Relaxed structures: KGaH2

Films of KGaH2 with (001) faces were cut to different thicknesses. Each has the bulk's composition, and bare surfaces. The in-plane lattice was held at the bulk's, and all atoms relaxed.

KGaH2 (Cmcm), relaxed in r2SCAN:
{"group": "Cmcm", "cell": {"a": 5.386, "b": 11.81, "c": 4.522}, "sites": [["Ga", "4c", 0, 0.4511, 0.75], ["H", "8g", 0.2294, 0.3599, 0.75], ["K", "4c", 0, 0.1479, 0.75]]}

KGaH2 (Cmcm), relaxed in PBEsol:
{"group": "Cmcm", "cell": {"a": 5.315, "b": 11.748, "c": 4.504}, "sites": [["Ga", "4c", 0, 0.4513, 0.75], ["H", "8g", 0.2333, 0.3591, 0.75], ["K", "4c", 0, 0.1482, 0.75]]}

The (001) surface of KGaH2 (Cmcm), 4.5 Å film, relaxed in r2SCAN:
8
Lattice="6.4895 -0.0203 0 -2.2207 4.9082 0 0 0 15.2521" pbc="T T F"
H 4.407 0.611 6.412
K 1.574 0.712 6.419
H 3.368 2.907 6.412
Ga 4.765 2.156 6.674
Ga -0.496 2.732 8.578
H 0.901 1.981 8.84
K 2.695 4.176 8.833
H -0.138 4.277 8.84

The (001) surface of KGaH2 (Cmcm), 4.5 Å film, relaxed in PBEsol:
8
Lattice="6.4473 0.0002 0 -2.1909 4.8423 0 0 0 15.2521" pbc="T T F"
H 4.388 0.589 6.403
K 1.572 0.711 6.43
H 3.339 2.907 6.403
Ga 4.738 2.144 6.675
Ga -0.482 2.699 8.577
H 0.917 1.936 8.849
K 2.684 4.131 8.823
H -0.131 4.254 8.849

The (001) surface of KGaH2 (Cmcm), 9.0 Å film, relaxed in r2SCAN:
16
Lattice="6.4895 -0.0203 0 -2.2207 4.9082 0 0 0 19.7562" pbc="T T F"
K 1.569 0.71 6.349
H 4.378 0.629 6.47
H 3.363 2.873 6.47
Ga 4.825 2.183 6.639
K 2.666 4.163 8.7
H 0.934 2.005 8.778
Ga -0.526 2.718 8.761
H -0.098 4.286 8.778
H 4.367 0.602 10.978
Ga 4.795 2.169 10.996
H 3.335 2.883 10.978
K 1.603 0.725 11.056
Ga -0.556 2.705 13.117
H 0.906 2.015 13.286
H -0.109 4.259 13.286
K 2.7 4.178 13.407

The (001) surface of KGaH2 (Cmcm), 9.0 Å film, relaxed in PBEsol:
16
Lattice="6.4473 0.0002 0 -2.1909 4.8423 0 0 0 19.7562" pbc="T T F"
K 1.566 0.708 6.372
H 4.356 0.608 6.469
H 3.333 2.87 6.469
Ga 4.801 2.172 6.651
K 2.655 4.118 8.704
H 0.953 1.966 8.782
Ga -0.515 2.684 8.767
H -0.085 4.26 8.782
H 4.341 0.582 10.975
Ga 4.772 2.159 10.989
H 3.304 2.876 10.975
K 1.601 0.725 11.053
Ga -0.544 2.671 13.106
H 0.924 1.972 13.287
H -0.1 4.234 13.287
K 2.691 4.134 13.384

The (001) surface of KGaH2 (Cmcm), 13.5 Å film, relaxed in r2SCAN:
24
Lattice="6.4895 -0.0203 0 -2.2207 4.9082 0 0 0 24.2604" pbc="T T F"
K 1.54 0.697 6.301
H 4.358 0.615 6.436
H 3.339 2.868 6.436
Ga 4.792 2.168 6.623
H 0.913 1.998 8.733
Ga -0.553 2.706 8.749
K 2.652 4.156 8.674
H -0.117 4.275 8.733
H 4.38 0.622 10.991
K 1.594 0.721 10.985
Ga 4.842 2.191 11.001
H 3.359 2.879 10.991
H 0.91 2.008 13.269
Ga -0.573 2.697 13.259
K 2.674 4.166 13.275
H -0.111 4.266 13.269
H 4.386 0.613 15.527
Ga 4.822 2.182 15.512
H 3.356 2.89 15.527
K 1.617 0.732 15.587
Ga -0.523 2.72 17.638
H 0.93 2.02 17.824
H -0.089 4.273 17.824
K 2.729 4.191 17.959

The (001) surface of KGaH2 (Cmcm), 13.5 Å film, relaxed in PBEsol:
24
Lattice="6.4473 0.0002 0 -2.1909 4.8423 0 0 0 24.2604" pbc="T T F"
K 1.53 0.692 6.338
H 4.333 0.591 6.441
H 3.304 2.864 6.441
Ga 4.76 2.153 6.648
H 0.929 1.958 8.741
K 2.637 4.11 8.689
H -0.107 4.247 8.741
Ga -0.545 2.67 8.762
H 4.353 0.604 10.995
K 1.59 0.719 10.99
Ga 4.819 2.18 11.005
H 3.327 2.871 10.995
H 0.929 1.971 13.265
Ga -0.563 2.662 13.255
K 2.667 4.123 13.271
H -0.097 4.239 13.265
H 4.364 0.595 15.519
Ga 4.802 2.172 15.498
H 3.328 2.885 15.519
K 1.62 0.733 15.571
Ga -0.503 2.689 17.613
H 0.952 1.978 17.819
H -0.076 4.252 17.819
K 2.727 4.15 17.923

The (001) surface of KGaH2 (Cmcm), 18.0 Å film, relaxed in r2SCAN:
32
Lattice="6.4895 -0.0203 0 -2.2207 4.9082 0 0 0 28.7645" pbc="T T F"
K 1.532 0.693 6.272
H 4.358 0.612 6.404
H 3.337 2.87 6.404
Ga 4.784 2.164 6.604
K 2.647 4.154 8.649
H 0.904 1.995 8.71
Ga -0.564 2.701 8.737
H -0.126 4.27 8.71
H 4.378 0.621 10.974
K 1.589 0.719 10.958
Ga 4.84 2.19 10.994
H 3.356 2.879 10.974
H 0.905 2.008 13.245
K 2.673 4.166 13.243
H -0.115 4.262 13.245
Ga -0.582 2.693 13.252
H 4.384 0.626 15.519
K 1.596 0.722 15.521
Ga 4.851 2.195 15.512
H 3.364 2.88 15.519
H 0.913 2.009 17.79
Ga -0.571 2.698 17.771
K 2.68 4.169 17.807
H -0.109 4.267 17.79
Ga 4.833 2.187 20.028
H 4.394 0.618 20.055
K 1.622 0.734 20.115
H 3.365 2.893 20.055
Ga -0.515 2.723 22.161
H 0.932 2.018 22.36
H -0.089 4.276 22.36
K 2.737 4.195 22.493

The (001) surface of KGaH2 (Cmcm), 18.0 Å film, relaxed in PBEsol:
32
Lattice="6.4473 0.0002 0 -2.1909 4.8423 0 0 0 28.7645" pbc="T T F"
K 1.526 0.691 6.316
H 4.339 0.59 6.415
H 3.308 2.87 6.415
Ga 4.756 2.152 6.637
H 0.923 1.956 8.727
K 2.636 4.109 8.673
H -0.112 4.244 8.727
Ga -0.554 2.666 8.76
H 4.351 0.602 10.985
K 1.585 0.717 10.972
Ga 4.817 2.179 11.007
H 3.325 2.871 10.985
H 0.923 1.971 13.249
K 2.664 4.122 13.248
H -0.101 4.234 13.249
Ga -0.573 2.658 13.257
H 4.357 0.608 15.516
K 1.593 0.721 15.516
Ga 4.829 2.185 15.508
H 3.333 2.871 15.516
H 0.932 1.972 17.78
Ga -0.56 2.663 17.758
K 2.672 4.126 17.793
H -0.095 4.24 17.78
H 4.369 0.599 20.037
Ga 4.81 2.176 20.005
H 3.334 2.886 20.037
K 1.62 0.733 20.092
Ga -0.5 2.691 22.128
H 0.948 1.973 22.35
H -0.083 4.252 22.35
K 2.73 4.152 22.448
